Relaxed structures from a DFT study of Mg on W's site at the 1/2⟨111⟩ screw dislocation in W (Im-3m)

They can include metastable forms and reference structures, such as a clean host or a free molecule. Learned potentials proposed many of the starting structures, and made any amorphous part.

The defect in the dipole's cell (MgW692), relaxed in PBEsol with the first 510 atoms held:
693
Lattice="27.0911 -24.573 1.3645 27.0911 24.573 -1.3645 0 0 8.1959" pbc="T T T"
W 27.739 21.22 -1.048
W 14.846 12.286 -0.56
W 38.057 12.286 -0.622
W 18.725 10.058 -0.394
W 18.725 14.513 -0.394
W 34.188 14.516 -0.444
W 18.73 5.598 -0.292
W 22.596 7.825 -0.271
W 30.321 7.82 -0.297
W 26.46 10.053 -0.285
W 22.595 12.285 -0.315
W 30.324 12.285 -0.341
W 26.46 14.517 -0.285
W 22.596 16.746 -0.27
W 30.321 16.75 -0.297
W 26.457 5.587 -0.202
W 26.457 18.983 -0.201
W 30.312 21.222 -0.164
W 18.73 1.13 -0.056
W 9.648 3.382 -0.082
W 22.593 3.359 -0.137
W 26.447 1.117 -0.048
W 26.448 23.455 -0.047
W 9.663 7.834 0.073
W 18.719 -3.354 0.215
W 14.889 -1.138 0.218
W 13.558 5.616 0.33
W 13.552 10.061 0.293
W 4.501 -1.111 0.377
W 50.966 -1.122 0.412
W 36.767 14.515 0.355
W 14.84 -5.6 0.491
W 8.349 1.134 0.536
W 17.436 7.83 0.506
W 17.432 12.285 0.46
W 32.9 12.285 0.502
W 32.897 16.749 0.546
W 38.052 -10.062 0.614
W 4.494 3.365 0.618
W 21.306 10.056 0.584
W 29.036 10.053 0.603
W 25.172 12.285 0.616
W 21.306 14.514 0.584
W 29.035 14.518 0.603
W 13.577 1.143 0.677
W 17.444 3.369 0.681
W 21.307 5.595 0.679
W 29.031 5.586 0.688
W 25.172 7.822 0.658
W 25.172 16.748 0.659
W 21.307 18.976 0.68
W 29.031 18.985 0.689
W 10.966 -7.831 0.756
W 10.956 -3.378 0.835
W 25.167 3.355 0.781
W 25.166 21.217 0.783
W 21.302 1.125 0.865
W 8.365 5.604 0.854
W 7.092 -5.594 1.009
W 29.011 -3.359 1.044
W 17.446 -1.116 1.026
W 25.157 -1.118 0.955
W 25.147 -18.984 1.107
W 25.147 -5.588 1.108
W 21.292 -3.351 1.072
W 12.257 3.415 1.137
W 12.257 7.837 1.137
W 32.874 -18.973 1.198
W 21.283 -16.751 1.203
W 29.008 -16.746 1.177
W 25.144 -14.517 1.191
W 21.28 -12.286 1.248
W 29.009 -12.286 1.222
W 25.144 -10.054 1.192
W 21.283 -7.821 1.204
W 29.009 -7.825 1.177
W 49.684 -3.36 1.23
W 7.067 -1.116 1.246
W 32.879 -14.514 1.3
W 32.879 -10.059 1.301
W 17.422 -5.593 1.263
W 16.141 10.059 1.327
W 35.477 12.286 1.317
W 16.141 14.512 1.328
W 17.416 -10.056 1.35
W 13.556 -3.378 1.437
W 3.211 1.126 1.408
W 16.149 5.603 1.419
W 35.476 16.746 1.351
W 13.547 -12.287 1.528
W 36.758 -12.287 1.467
W 13.547 -7.831 1.515
W 20.017 7.828 1.501
W 23.884 10.054 1.53
W 31.611 10.053 1.461
W 20.015 12.285 1.454
W 27.748 12.285 1.518
W 23.884 14.516 1.531
W 31.611 14.518 1.461
W 20.017 16.743 1.502
W 10.935 1.141 1.594
W 7.069 3.37 1.591
W 23.882 5.591 1.617
W 27.747 7.82 1.56
W 27.747 16.75 1.561
W 23.882 18.98 1.618
W 31.605 18.983 1.552
W 40.643 -10.062 1.658
W 16.163 1.133 1.737
W 20.019 3.365 1.655
W 27.739 3.351 1.683
W 27.739 21.22 1.684
W 9.673 -5.6 1.781
W 23.876 1.121 1.778
W 27.728 -23.452 1.859
W 20.012 -1.111 1.896
W 27.729 -1.121 1.861
W 10.956 5.617 1.943
W 23.865 -21.221 1.955
W 27.721 -18.98 2.021
W 27.722 -5.591 2.021
W 23.865 -3.352 1.955
W 23.857 -16.751 2.078
W 31.587 -16.744 2.137
W 27.72 -14.516 2.108
W 23.856 -12.286 2.12
W 27.72 -10.055 2.108
W 23.857 -7.821 2.079
W 31.587 -7.828 2.138
W 19.999 -5.588 2.088
W 5.793 -3.355 2.058
W 16.145 -3.365 2.138
W 9.624 -1.138 2.056
W 38.057 12.286 2.11
W 19.993 -14.518 2.177
W 31.589 -12.286 2.185
W 19.993 -10.054 2.177
W 1.929 -1.114 2.218
W 14.85 7.834 2.201
W 14.846 12.286 2.172
W 35.463 -14.513 2.311
W 16.127 -12.286 2.321
W 35.463 -10.06 2.311
W 16.128 -7.826 2.288
W 5.783 1.13 2.329
W 52.247 1.117 2.321
W 18.725 10.058 2.338
W 18.725 14.513 2.338
W 34.188 14.516 2.288
W 14.865 3.382 2.354
W 18.73 5.598 2.44
W 30.321 7.82 2.435
W 26.46 10.053 2.447
W 22.595 12.285 2.417
W 30.324 12.285 2.391
W 26.46 14.517 2.447
W 30.321 16.75 2.435
W 39.348 -12.287 2.501
W 12.256 -10.059 2.502
W 12.257 -5.603 2.502
W 12.258 -1.144 2.499
W 26.457 5.587 2.53
W 22.596 7.825 2.461
W 22.596 16.746 2.462
W 26.457 18.983 2.531
W 9.648 3.382 2.65
W 22.593 3.359 2.595
W 30.312 21.222 2.568
W 18.73 1.13 2.676
W 26.447 1.117 2.684
W 26.448 23.455 2.685
W 22.584 -1.114 2.787
W 9.663 7.834 2.805
W 26.437 -21.217 2.856
W 8.368 -3.366 2.867
W 18.719 -3.354 2.947
W 26.438 -3.355 2.857
W 22.573 -18.986 2.95
W 30.297 -18.976 2.959
W 26.432 -16.749 2.979
W 22.568 -14.518 3.035
W 26.432 -12.285 3.023
W 22.568 -10.053 3.035
W 26.432 -7.823 2.98
W 22.573 -5.587 2.95
W 30.297 -5.596 2.959
W 14.889 -1.138 2.95
W 13.552 10.061 3.025
W 34.168 -16.743 3.132
W 30.298 -14.515 3.054
W 18.704 -12.286 3.137
W 30.298 -10.057 3.055
W 18.707 -7.823 3.093
W 4.501 -1.111 3.109
W 50.966 -1.122 3.144
W 13.558 5.616 3.062
W 36.767 14.515 3.087
W 34.172 -12.286 3.178
W 14.84 -5.6 3.223
W 17.436 7.83 3.238
W 17.432 12.285 3.192
W 32.9 12.285 3.234
W 38.052 -14.512 3.345
W 14.837 -10.058 3.283
W 38.052 -10.062 3.346
W 8.349 1.134 3.268
W 21.306 10.056 3.316
W 29.036 10.053 3.335
W 25.172 12.285 3.348
W 21.306 14.514 3.316
W 29.035 14.518 3.335
W 32.897 16.749 3.278
W 13.577 1.143 3.409
W 4.494 3.365 3.35
W 17.444 3.369 3.413
W 21.307 5.595 3.411
W 29.031 5.586 3.42
W 25.172 7.822 3.39
W 25.172 16.748 3.391
W 21.307 18.976 3.412
W 29.031 18.985 3.421
W 10.966 -7.831 3.488
W 25.167 3.355 3.513
W 25.166 21.217 3.515
W 10.956 -3.378 3.567
W 21.302 1.125 3.597
W 8.365 5.604 3.586
W 7.092 -5.594 3.741
W 25.157 -1.118 3.687
W 29.011 -21.213 3.774
W 25.147 -18.984 3.839
W 25.147 -5.588 3.84
W 21.292 -3.351 3.804
W 29.011 -3.359 3.776
W 17.446 -1.116 3.758
W 32.874 -18.973 3.93
W 21.283 -16.751 3.935
W 29.008 -16.746 3.909
W 25.144 -14.517 3.923
W 25.144 -10.054 3.924
W 21.283 -7.821 3.936
W 29.009 -7.825 3.909
W 12.257 3.415 3.869
W 12.257 7.837 3.869
W 32.879 -14.514 4.032
W 21.28 -12.286 3.98
W 29.009 -12.286 3.954
W 32.879 -10.059 4.033
W 17.422 -5.593 3.995
W 49.684 -3.36 3.962
W 7.067 -1.116 3.978
W 35.477 12.286 4.049
W 17.416 -10.056 4.082
W 3.211 1.126 4.14
W 16.141 10.059 4.059
W 16.141 14.512 4.06
W 35.476 16.746 4.083
W 36.758 -12.287 4.199
W 13.547 -7.831 4.247
W 13.556 -3.378 4.169
W 16.149 5.603 4.151
W 20.017 7.828 4.233
W 31.611 10.053 4.193
W 20.015 12.285 4.186
W 31.611 14.518 4.193
W 20.017 16.743 4.234
W 13.547 -12.287 4.26
W 10.935 1.141 4.326
W 7.069 3.37 4.323
W 23.882 5.591 4.349
W 27.747 7.82 4.292
W 23.884 10.054 4.262
W 27.748 12.285 4.25
W 23.884 14.516 4.263
W 27.747 16.75 4.293
W 31.605 18.983 4.283
W 40.643 -10.062 4.39
W 20.019 3.365 4.387
W 27.739 3.351 4.415
W 23.882 18.98 4.35
W 27.739 21.22 4.416
W 9.673 -5.6 4.513
W 16.163 1.133 4.469
W 23.876 1.121 4.51
W 27.728 -23.452 4.591
W 20.012 -1.111 4.628
W 27.729 -1.121 4.593
W 23.865 -21.221 4.687
W 23.865 -3.352 4.687
W 10.956 5.617 4.675
W 27.721 -18.98 4.753
W 23.857 -16.751 4.81
W 27.72 -14.516 4.84
W 27.72 -10.055 4.84
W 23.857 -7.821 4.811
W 19.999 -5.588 4.82
W 27.722 -5.591 4.753
W 5.793 -3.355 4.79
W 9.624 -1.138 4.788
W 38.057 12.286 4.842
W 31.587 -16.744 4.869
W 19.993 -14.518 4.909
W 23.856 -12.286 4.852
W 31.589 -12.286 4.917
W 19.993 -10.054 4.909
W 31.587 -7.828 4.87
W 16.145 -3.365 4.87
W 14.85 7.834 4.933
W 14.846 12.286 4.904
W 35.463 -14.513 5.043
W 35.463 -10.06 5.043
W 16.128 -7.827 5.02
W 1.929 -1.114 4.95
W 34.188 14.516 5.02
W 16.127 -12.286 5.053
W 5.783 1.13 5.061
W 52.247 1.117 5.053
W 14.865 3.382 5.086
W 18.725 10.058 5.07
W 22.595 12.285 5.149
W 30.324 12.285 5.123
W 18.725 14.513 5.07
W 39.348 -12.287 5.233
W 12.256 -10.059 5.234
W 12.257 -5.603 5.234
W 12.258 -1.144 5.231
W 18.73 5.598 5.172
W 22.596 7.825 5.193
W 30.321 7.82 5.167
W 26.46 10.053 5.179
W 26.46 14.517 5.179
W 22.596 16.746 5.194
W 30.321 16.75 5.167
W 22.593 3.359 5.327
W 26.457 5.587 5.262
W 26.457 18.983 5.263
W 30.312 21.222 5.3
W 18.73 1.13 5.408
W 26.447 1.117 5.416
W 9.648 3.382 5.382
W 26.448 23.455 5.417
W 22.584 -1.114 5.519
W 9.663 7.834 5.537
W 26.437 -21.217 5.588
W 8.368 -3.366 5.599
W 26.438 -3.355 5.589
W 22.573 -18.986 5.682
W 30.297 -18.976 5.691
W 26.432 -16.749 5.711
W 26.432 -7.823 5.712
W 22.573 -5.587 5.682
W 30.297 -5.596 5.691
W 18.719 -3.354 5.679
W 14.889 -1.138 5.682
W 22.568 -14.518 5.767
W 30.298 -14.515 5.786
W 26.432 -12.285 5.755
W 22.568 -10.053 5.767
W 30.298 -10.057 5.786
W 18.707 -7.823 5.825
W 4.501 -1.111 5.841
W 13.558 5.616 5.794
W 13.552 10.061 5.757
W 36.767 14.515 5.819
W 34.168 -16.743 5.864
W 18.704 -12.286 5.869
W 34.172 -12.286 5.91
W 50.966 -1.122 5.876
W 17.432 12.285 5.924
W 14.837 -10.058 6.015
W 14.84 -5.6 5.955
W 8.349 1.134 6
W 17.436 7.83 5.97
W 21.306 10.056 6.048
W 32.9 12.285 5.966
W 21.306 14.514 6.048
W 32.897 16.749 6.01
W 38.052 -14.512 6.077
W 38.052 -10.062 6.078
W 13.577 1.143 6.141
W 4.494 3.365 6.082
W 17.444 3.369 6.145
W 21.307 5.595 6.143
W 25.172 7.822 6.122
W 29.036 10.053 6.067
W 25.172 12.285 6.08
W 29.035 14.518 6.067
W 25.172 16.748 6.123
W 21.307 18.976 6.144
W 10.966 -7.831 6.22
W 25.167 3.355 6.245
W 29.031 5.586 6.152
W 29.031 18.985 6.153
W 25.166 21.217 6.247
W 10.956 -3.378 6.299
W 21.302 1.125 6.329
W 8.365 5.604 6.318
W 25.157 -1.118 6.419
W 29.011 -21.213 6.506
W 7.092 -5.594 6.473
W 21.292 -3.351 6.536
W 29.011 -3.359 6.508
W 17.446 -1.116 6.49
W 25.147 -18.984 6.571
W 29.008 -16.746 6.641
W 29.009 -7.825 6.641
W 25.147 -5.588 6.572
W 12.257 3.415 6.601
W 12.257 7.837 6.601
W 32.874 -18.973 6.662
W 21.283 -16.751 6.667
W 25.144 -14.517 6.655
W 21.28 -12.286 6.712
W 29.009 -12.286 6.686
W 25.144 -10.054 6.655
W 21.283 -7.821 6.668
W 17.422 -5.593 6.727
W 49.684 -3.36 6.693
W 7.067 -1.116 6.71
W 32.879 -14.514 6.764
W 17.416 -10.056 6.814
W 32.879 -10.059 6.765
W 16.141 10.059 6.791
W 35.477 12.286 6.781
W 16.141 14.512 6.792
W 35.476 16.746 6.815
W 36.758 -12.287 6.931
W 13.556 -3.378 6.901
W 3.211 1.126 6.872
W 16.149 5.603 6.883
W 31.611 10.053 6.925
W 20.015 12.285 6.918
W 31.611 14.518 6.926
W 13.547 -12.287 6.992
W 13.547 -7.831 6.979
W 20.017 7.828 6.965
W 27.747 7.82 7.024
W 23.884 10.054 6.994
W 27.748 12.285 6.982
W 23.884 14.516 6.995
W 20.017 16.743 6.966
W 27.747 16.75 7.025
W 31.605 18.983 7.016
W 40.643 -10.062 7.122
W 10.935 1.141 7.058
W 7.069 3.37 7.055
W 20.019 3.365 7.119
W 27.739 3.351 7.147
W 23.882 5.591 7.081
W 23.882 18.98 7.082
W 9.673 -5.6 7.245
W 16.163 1.133 7.201
W 23.876 1.121 7.242
W 27.728 -23.452 7.323
W 27.729 -1.121 7.325
W 23.865 -21.221 7.419
W 23.865 -3.352 7.419
W 20.012 -1.111 7.36
W 10.956 5.617 7.407
W 27.721 -18.98 7.485
W 23.857 -16.751 7.542
W 23.857 -7.821 7.543
W 27.722 -5.591 7.485
W 5.793 -3.355 7.522
W 9.624 -1.138 7.52
W 31.587 -16.744 7.601
W 19.993 -14.518 7.641
W 27.72 -14.516 7.572
W 23.856 -12.286 7.584
W 31.589 -12.286 7.649
W 19.993 -10.054 7.641
W 27.72 -10.055 7.572
W 31.587 -7.828 7.602
W 19.999 -5.588 7.552
W 16.145 -3.365 7.602
W 1.929 -1.114 7.682
W 14.85 7.834 7.665
W 35.463 -14.513 7.775
W 16.127 -12.286 7.785
W 35.463 -10.06 7.775
W 16.128 -7.827 7.752
W 5.783 1.13 7.793
W 52.247 1.117 7.785
W 14.865 3.382 7.819
W 39.348 -12.287 7.966
W 12.256 -10.059 7.966
W 12.257 -5.603 7.966
W 12.258 -1.144 7.963
W 26.437 -21.217 8.32
W 8.368 -3.366 8.331
W 26.438 -3.355 8.321
W 22.584 -1.114 8.251
W 22.573 -18.986 8.414
W 30.297 -18.976 8.423
W 26.432 -16.749 8.443
W 26.432 -7.823 8.444
W 22.573 -5.587 8.414
W 30.297 -5.596 8.423
W 22.568 -14.518 8.499
W 30.298 -14.515 8.518
W 26.432 -12.285 8.487
W 22.568 -10.053 8.499
W 30.298 -10.057 8.519
W 34.168 -16.743 8.596
W 18.704 -12.286 8.601
W 34.172 -12.286 8.642
W 18.707 -7.823 8.557
W 14.837 -10.058 8.748
W 38.052 -14.512 8.809
W 29.011 -21.213 9.238
W 34.188 10.055 -0.442
W 30.311 3.35 -0.161
W 44.514 5.592 -0.109
W 40.679 3.383 0.042
W 34.159 -3.371 0.233
W 38.028 -1.129 0.236
W 40.637 7.827 0.15
W 47.11 -3.366 0.286
W 43.259 -1.135 0.353
W 36.765 5.596 0.418
W 36.767 10.057 0.357
W 47.104 1.11 0.525
W 32.898 7.821 0.549
W 38.045 -5.614 0.578
W 36.688 1.135 0.727
W 32.882 3.351 0.702
W 47.091 5.589 0.719
W 41.94 -7.834 0.834
W 43.254 3.369 0.753
W 29.019 1.113 0.856
W 43.218 7.825 0.919
W 41.955 -3.374 0.989
W 32.873 -1.131 0.974
W 45.821 -5.601 1.072
Mg 39.349 1.158 1.133
W 39.348 5.601 1.137
W 39.348 10.058 1.137
W 32.874 -5.599 1.202
W 17.416 -14.516 1.35
W 36.74 -3.374 1.285
W 45.822 -1.132 1.3
W 36.755 -7.833 1.439
W 49.676 1.113 1.418
W 35.478 7.824 1.355
W 42.007 1.135 1.548
W 35.442 3.369 1.521
W 45.813 3.351 1.573
W 31.605 5.587 1.555
W 40.65 -5.615 1.695
W 31.591 1.11 1.749
W 44.526 -7.831 1.87
W 35.437 -1.135 1.923
W 41.93 5.597 1.856
W 41.928 10.057 1.918
W 31.585 -3.366 1.988
W 44.536 -3.371 2.042
W 40.668 -1.127 2.039
W 38.058 7.827 2.124
W 35.456 -5.601 2.222
W 48.395 -1.128 2.228
W 38.017 3.382 2.229
W 34.188 10.056 2.29
W 44.532 1.111 2.376
W 48.384 3.35 2.435
W 34.182 5.591 2.384
W 39.348 -7.837 2.502
W 39.35 -3.414 2.505
W 34.146 1.112 2.636
W 30.311 3.35 2.571
W 44.513 5.593 2.623
W 43.239 -5.603 2.782
W 30.302 -1.127 2.778
W 40.63 3.35 2.773
W 40.638 7.828 2.881
W 34.16 -3.37 2.963
W 47.11 -3.367 3.018
W 38.033 -1.136 2.973
W 18.707 -16.751 3.09
W 34.169 -7.83 3.135
W 43.255 -1.141 3.088
W 36.767 10.058 3.089
W 36.761 5.603 3.154
W 38.046 -5.613 3.308
W 47.107 1.11 3.256
W 32.897 7.823 3.281
W 32.88 3.353 3.436
W 36.7 1.136 3.453
W 43.236 3.366 3.491
W 47.09 5.588 3.451
W 41.941 -7.835 3.566
W 29.02 1.113 3.587
W 41.958 -3.381 3.717
W 32.872 -1.132 3.707
W 43.219 7.826 3.652
W 45.821 -5.602 3.804
W 32.874 -5.6 3.933
W 39.304 1.157 3.932
W 39.348 5.604 3.87
W 39.348 10.057 3.87
W 36.739 -3.38 4.019
W 45.821 -1.131 4.03
W 17.416 -14.517 4.081
W 35.477 7.827 4.088
W 36.755 -7.833 4.171
W 49.675 1.113 4.15
W 41.967 1.13 4.282
W 35.453 3.363 4.253
W 45.81 3.35 4.302
W 31.605 5.587 4.288
W 40.649 -5.617 4.428
W 31.589 1.109 4.485
W 44.527 -7.831 4.602
W 41.929 5.594 4.578
W 41.928 10.058 4.649
W 31.586 -3.365 4.72
W 35.437 -1.139 4.655
W 44.536 -3.373 4.774
W 40.673 -1.151 4.76
W 38.037 3.39 4.95
W 38.057 7.829 4.856
W 35.457 -5.602 4.954
W 48.395 -1.128 4.96
W 34.188 10.055 5.022
W 44.535 1.112 5.105
W 34.182 5.593 5.117
W 39.348 -7.838 5.234
W 39.348 -3.418 5.234
W 48.384 3.351 5.167
W 30.311 3.351 5.303
W 34.161 1.111 5.366
W 44.514 5.594 5.354
W 43.238 -5.603 5.516
W 30.3 -1.127 5.51
W 40.66 3.391 5.518
W 40.639 7.829 5.614
W 34.16 -3.373 5.696
W 38.024 -1.153 5.712
W 18.708 -16.749 5.822
W 47.11 -3.366 5.75
W 43.259 -1.14 5.816
W 36.768 10.058 5.821
W 34.168 -7.831 5.867
W 36.767 5.593 5.892
W 38.046 -5.616 6.041
W 47.106 1.109 5.986
W 32.897 7.823 6.013
W 36.729 1.129 6.189
W 32.886 3.35 6.169
W 43.243 3.364 6.216
W 47.09 5.589 6.183
W 41.941 -7.834 6.298
W 29.02 1.113 6.32
W 32.874 -1.131 6.44
W 43.219 7.827 6.382
W 45.821 -5.601 6.536
W 41.956 -3.38 6.451
W 39.393 1.157 6.531
W 39.347 5.604 6.6
W 39.348 10.057 6.601
W 32.874 -5.6 6.665
W 17.416 -14.517 6.813
W 36.737 -3.381 6.753
W 45.824 -1.132 6.764
W 35.477 7.826 6.818
W 36.754 -7.834 6.903
W 49.675 1.113 6.882
W 41.996 1.136 7.018
W 35.459 3.366 6.978
W 45.815 3.353 7.034
W 31.606 5.587 7.02
W 40.649 -5.613 7.162
W 31.589 1.11 7.214
W 44.526 -7.831 7.334
W 41.934 5.603 7.316
W 35.441 -1.141 7.383
W 41.929 10.058 7.382
W 31.585 -3.366 7.452
W 44.535 -3.37 7.508
W 40.664 -1.133 7.499
W 38.057 7.828 7.589
W 35.456 -5.602 7.687
W 48.394 -1.128 7.692
W 38.066 3.349 7.696
W 44.55 1.112 7.835
W 34.182 5.592 7.848
W 48.384 3.35 7.899
W 39.347 -7.837 7.966
W 39.345 -3.414 7.963
W 34.163 1.111 8.095
W 43.239 -5.602 8.248
W 30.301 -1.127 8.242
W 18.707 -16.749 8.554
W 34.169 -7.83 8.599
